Relaxed surfaces of LiAlTe2 (I-42d)

Miller indices refer to the conventional cell with roughly a = 6.3 Å, c = 11.7 Å. A slab's termination, or an adsorbate's site, needn't be the most stable one. Unless it was free, the lattice is the bulk crystal's, which may come from another functional.

A (110) slab (6 Al, 6 Li and 12 Te atoms), relaxed in r2SCAN+rVV10:
24
Lattice="7.3986 0 0 -1.9435 7.1387 0 0 0 25.6431" pbc="T T F"
Te -0.837 6.206 6.782
Te 3.911 2.813 7.211
Li 3.541 0.02 7.491
Al 6.175 3.962 7.734
Li -1.8 7.017 9.228
Te 0.265 2.64 9.383
Al 2.751 3.52 9.443
Te 2.979 6.127 9.601
Te 3.883 2.563 11.616
Li -0.934 3.521 11.725
Te -0.683 6.274 11.708
Al 1.813 7.083 11.749
Li 2.766 3.521 13.918
Te 3.017 6.274 13.935
Al -1.886 7.083 13.894
Te 0.184 2.563 14.027
Te -0.721 6.127 16.042
Al -0.948 3.52 16.2
Te 3.965 2.64 16.261
Li 1.899 7.017 16.416
Al 2.476 3.962 17.909
Li 7.24 0.02 18.152
Te 0.212 2.813 18.432
Te 2.862 6.206 18.861

A (101) slab (6 Al, 6 Li and 12 Te atoms), relaxed in r2SCAN+rVV10 with the first 10 atoms held:
24
Lattice="6.3529 0 0 -3.1765 6.682 0 0 0 30.234" pbc="T T F"
Li 3.176 2.586 11.926
Te 1.588 0.487 12.719
Al 0 5.172 13.323
Te -1.48 3.124 14.022
Al 0 1.076 14.72
Te 1.588 5.761 15.324
Li 3.176 3.662 16.117
Te 1.48 1.614 16.816
Li 0 6.248 17.515
Te -1.588 4.149 18.308
Te 1.617 3.552 7.124
Te -1.546 6.081 8.197
Al 2.783 1.672 8.345
Al 0.011 4.158 9.067
Te 4.862 2.063 9.785
Li -3.103 6.552 10.457
Te 1.454 4.625 11.218
Al -0.017 2.148 18.894
Te 4.895 0.08 19.616
Al 3.273 4.762 20.397
Te 1.646 2.702 20.854
Li 2.828 0.3 21.409
Li -0.195 3.503 22.578
Te -2.054 5.315 22.672

A (102) slab (10 Al, 10 Li and 20 Te atoms), relaxed in r2SCAN+rVV10:
40
Lattice="6.3529 0 0 0 17.3111 0 0 0 23.0362" pbc="T T F"
Te 4.748 2.286 6.814
Te 4.5 15.059 6.922
Te 4.967 6.404 7.022
Te 4.734 10.597 7.227
Li 6.14 13.031 7.428
Li 6.021 17.232 7.38
Al 5.996 4.146 7.823
Al 6.039 8.526 7.935
Li 3.388 1.923 9.186
Al 3.359 14.99 9.166
Li 3.312 6.238 9.314
Te 1.768 12.841 9.316
Te 1.691 17.049 9.289
Te 1.739 8.501 9.436
Al 3.216 10.71 9.371
Te 1.604 4.122 9.48
Li 0.036 12.715 11.399
Te 4.817 14.953 11.408
Al 0.125 17 11.368
Te 4.959 1.829 11.518
Te 4.723 10.484 11.518
Te 4.817 6.016 11.628
Li 0.036 8.254 11.637
Al 0.125 3.969 11.668
Te 1.739 12.468 13.6
Te 1.604 16.846 13.556
Te 1.691 3.92 13.747
Te 1.768 8.127 13.72
Al 3.216 10.259 13.666
Li 3.312 14.731 13.722
Li 3.388 1.734 13.85
Al 3.359 5.979 13.87
Al 6.039 12.443 15.101
Al 5.996 16.823 15.213
Li 6.14 7.937 15.608
Li 6.021 3.737 15.656
Te 4.734 10.372 15.81
Te 4.967 14.565 16.014
Te 4.5 5.91 16.114
Te 4.748 1.372 16.222

A (211) slab (8 Al, 8 Li and 16 Te atoms), relaxed in r2SCAN+rVV10 with the first 14 atoms held:
32
Lattice="7.3986 0 0 -0.784 11.6122 0 0 0 26.2483" pbc="T T F"
Te 5.885 3.219 10.833
Al 6.615 9.874 11.272
Te 4.129 10.612 11.665
Li 5.643 5.714 11.963
Te 3.065 6.563 12.402
Li 4.671 1.554 12.653
Te 2.093 2.462 12.952
Al 2.915 9.006 13.344
Te 0.43 9.802 13.595
Al 1.943 4.845 14.034
Te 6.857 5.583 14.426
Li 0.972 0.685 14.724
Te 5.792 1.534 15.164
Li 6.615 8.137 15.415
Te 4.881 1.054 7.093
Li 0.095 1.52 7.674
Al 4.323 2.714 8.835
Te 2.025 3.929 8.755
Li 3.152 10.978 9.131
Te 0.429 11.59 9.639
Te 6.522 7.621 10.042
Li 1.482 6.437 10.178
Al 0.993 2.376 10.609
Al 5.25 3.952 15.533
Te 4.071 9.112 15.653
Te 3.006 4.718 16.436
Al 3.748 11.437 16.866
Te 2.114 0.699 17.268
Li 2.721 7.453 17.31
Te 0.183 7.904 17.992
Al -0.175 10.363 18.061
Te 5.06 11.323 19.06

A (001) slab (6 Al, 6 Li and 12 Te atoms), relaxed in r2SCAN+rVV10:
24
Lattice="6.3529 0 0 0 6.3529 0 0 0 31.8961" pbc="T T F"
Te 2.144 1.75 6.848
Li 0.139 2.838 8.246
Al 2.736 0.475 8.826
Te 1.5 4.838 9.979
Te 4.81 1.461 10.06
Li 3.179 3.198 11.482
Al 6.325 6.285 11.562
Te 1.484 1.556 12.976
Te 4.844 4.726 13.043
Al 6.35 3.121 14.473
Li 3.15 6.327 14.489
Te 4.765 1.642 15.948
Te 1.588 4.598 15.948
Al 3.18 3.121 17.423
Li 0.026 6.327 17.407
Te 1.692 1.556 18.92
Te 4.685 4.726 18.853
Al 3.204 6.285 20.334
Li 6.351 3.198 20.414
Te 4.72 1.461 21.836
Te 1.677 4.838 21.917
Al 0.44 0.475 23.071
Li 3.037 2.838 23.65
Te 1.033 1.75 25.048

A (101) slab (8 Al, 8 Li and 16 Te atoms), relaxed in r2SCAN+rVV10 with the first 10 atoms held:
32
Lattice="6.3529 0 0 -3.1765 6.682 0 0 0 35.8232" pbc="T T F"
Al 0 1.076 14.72
Te 1.588 5.761 15.324
Li 3.176 3.662 16.117
Te 1.48 1.614 16.816
Li 0 6.248 17.515
Te -1.588 4.149 18.308
Al 0 2.152 18.912
Te 4.873 0.104 19.611
Al 3.176 4.738 20.309
Te 1.588 2.741 20.913
Te 1.606 3.534 7.134
Te -1.551 6.064 8.195
Al 2.77 1.658 8.362
Al 0.001 4.142 9.077
Te 4.849 2.051 9.804
Li 3.229 6.53 10.441
Te 1.446 4.608 11.227
Li 3.186 2.587 11.962
Te 1.571 0.474 12.696
Al -0.005 5.178 13.327
Te -1.48 3.131 14.046
Li 3.18 0.648 21.722
Te -1.699 5.272 22.405
Li 0.02 3.231 23.11
Te 4.763 1.155 23.922
Al 3.161 5.829 24.486
Te 1.719 3.762 25.218
Al 3.266 1.762 26.01
Te -1.536 6.382 26.451
Li -0.364 3.969 26.993
Li -0.214 0.493 28.172
Te 4.291 2.318 28.283

A (110) slab (10 Al, 10 Li and 20 Te atoms), relaxed in r2SCAN+rVV10 with the first 16 atoms held:
40
Lattice="7.3986 0 0 -1.9435 7.1387 0 0 0 34.6276" pbc="T T F"
Al 0 0 13.945
Li 2.728 3.569 13.945
Te 2.97 6.307 13.868
Te 0.15 2.616 14.021
Te -0.822 6.186 16.114
Li 3.699 0 16.191
Al -0.972 3.569 16.191
Te 3.942 2.738 16.267
Li 0 0 18.437
Te 0.242 2.738 18.361
Al 2.728 3.569 18.437
Te 2.877 6.186 18.513
Te 3.849 2.616 20.607
Al 3.699 0 20.683
Li -0.972 3.569 20.683
Te -0.729 6.307 20.759
Te -0.901 6.257 6.792
Te 3.856 2.861 7.206
Li 3.485 0.07 7.457
Al 6.118 4.01 7.738
Li -1.852 7.056 9.252
Te 0.211 2.686 9.383
Al 2.694 3.572 9.436
Te 2.913 6.182 9.568
Te 3.825 2.619 11.611
Al 3.693 0.003 11.71
Li 6.409 3.569 11.719
Te -0.743 6.322 11.747
Al 7.392 0.003 22.917
Li 2.709 3.569 22.908
Te 2.957 6.322 22.881
Te 0.125 2.619 23.016
Te -0.786 6.182 25.06
Te 3.91 2.686 25.245
Al 6.394 3.572 25.192
Li 1.847 7.056 25.375
Al 2.418 4.01 26.89
Li 7.185 0.07 27.171
Te 0.157 2.861 27.422
Te 2.798 6.257 27.836

A (102) slab (16 Al, 16 Li and 32 Te atoms), relaxed in r2SCAN+rVV10 with the first 18 atoms held:
64
Lattice="6.3529 0 0 0 17.3111 0 0 0 29.5084" pbc="T T F"
Te 4.765 6.077 11.591
Te 1.588 3.904 13.602
Li 3.176 1.661 13.675
Al 3.176 5.989 13.675
Te 1.696 8.153 13.675
Al 3.176 10.317 13.675
Te 1.588 12.401 13.749
Li 3.176 14.645 13.675
Te 1.48 16.808 13.675
Li 0 3.658 15.833
Te 4.657 5.821 15.833
Li 0 7.985 15.833
Te 4.765 10.228 15.76
Al 0 12.313 15.833
Te 4.873 14.477 15.833
Al 0 16.641 15.833
Te 4.765 1.414 15.906
Te 1.588 16.553 17.917
Te 4.648 2.299 6.784
Te 4.36 15.112 6.944
Te 4.857 6.46 6.986
Te 4.625 10.664 7.217
Li 5.923 17.249 7.45
Li 6.022 13.108 7.5
Al 5.885 4.19 7.745
Al 5.928 8.589 7.906
Li 3.274 1.915 9.151
Al 3.25 15.018 9.203
Li 3.208 6.283 9.28
Te 1.498 4.151 9.403
Te 1.641 8.541 9.39
Al 3.116 10.763 9.373
Te 1.648 12.876 9.39
Te 1.57 17.064 9.394
Te 4.713 14.938 11.426
Te 4.85 1.83 11.486
Te 4.638 10.507 11.499
Li 6.313 12.722 11.546
Al 0.01 16.972 11.486
Al 6.341 3.968 11.555
Li 6.321 8.335 11.601
Li 3.144 14.295 17.907
Al 3.165 1.351 17.953
Te 1.673 3.489 18.022
Al 3.187 5.658 18.022
Li 3.136 9.908 17.962
Te 1.461 12.123 18.01
Te 1.537 7.692 18.082
Te 4.675 1.167 20.106
Te 4.747 5.566 20.114
Te 4.824 9.754 20.118
Al 6.293 11.867 20.136
Te 4.817 14.089 20.119
Li 0.032 16.347 20.229
Al 0.074 7.612 20.306
Li 0.097 3.404 20.357
Al 2.751 14.041 21.603
Al 2.709 1.129 21.763
Li 2.845 9.522 22.009
Li 2.747 5.381 22.059
Te 1.449 11.965 22.292
Te 1.681 16.17 22.522
Te 1.184 7.518 22.565
Te 1.472 3.02 22.724
